Relaxed crystal structures

Fr2CuVS4 (Fddd), relaxed in r2SCAN+rVV10:
{"group": "Fddd", "origin": 2, "cell": {"a": 5.441, "b": 14.211, "c": 24.673}, "sites": [["Fr", "16g", 0.125, 0.125, 0.4475], ["Cu", "8a", 0.125, 0.125, 0.125], ["V", "8b", 0.125, 0.125, 0.625], ["S", "32h", 0.1076, 0.2873, 0.9253]]}

FrCu2VS4 (Ama2), relaxed in r2SCAN+rVV10:
{"group": "Ama2", "cell": {"a": 7.472, "b": 18.984, "c": 5.399}, "sites": [["Fr", "4b", 0.75, 0.1849, 0.25], ["V", "4b", 0.25, 0.102, -0.0022], ["Cu", "4b", 0.25, 0.0989, 0.4985], ["Cu", "4a", 0, 0, -0.0151], ["S", "4b", 0.25, 0.0057, 0.2303], ["S", "4b", 0.25, 0.1927, 0.2372], ["S", "8c", 0.0121, 0.1016, 0.7629]]}

Cs2AuVS4 (Fddd), relaxed in r2SCAN+rVV10:
{"group": "Fddd", "origin": 2, "cell": {"a": 5.688, "b": 13.986, "c": 23.985}, "sites": [["Cs", "16g", 0.125, 0.125, 0.4444], ["Au", "8a", 0.125, 0.125, 0.125], ["V", "8b", 0.125, 0.125, 0.625], ["S", "32h", 0.0838, 0.2821, 0.9287]]}

Li2CuVS4 (P-42m), relaxed in r2SCAN+rVV10:
{"group": "P-42m", "cell": {"a": 5.604, "c": 5.288}, "sites": [["Li", "2f", 0.5, 0, 0.5], ["Cu", "1c", 0, 0, 0.5], ["V", "1a", 0, 0, 0], ["S", "4n", 0.2266, 0.2266, 0.23]]}

Cs2CuVS4 (C2/c), relaxed in r2SCAN+rVV10:
{"group": "C2/c", "cell": {"a": 13.306, "b": 5.389, "c": 14.066, "beta": 117.6}, "sites": [["Cs", "8f", 0.1528, 0.2344, 0.0734], ["Cu", "4e", 0, 0.0017, 0.25], ["V", "4e", 0, 0.5009, 0.25], ["S", "8f", 0.0912, 0.2655, 0.6902], ["S", "8f", 0.118, 0.2712, 0.3793]]}
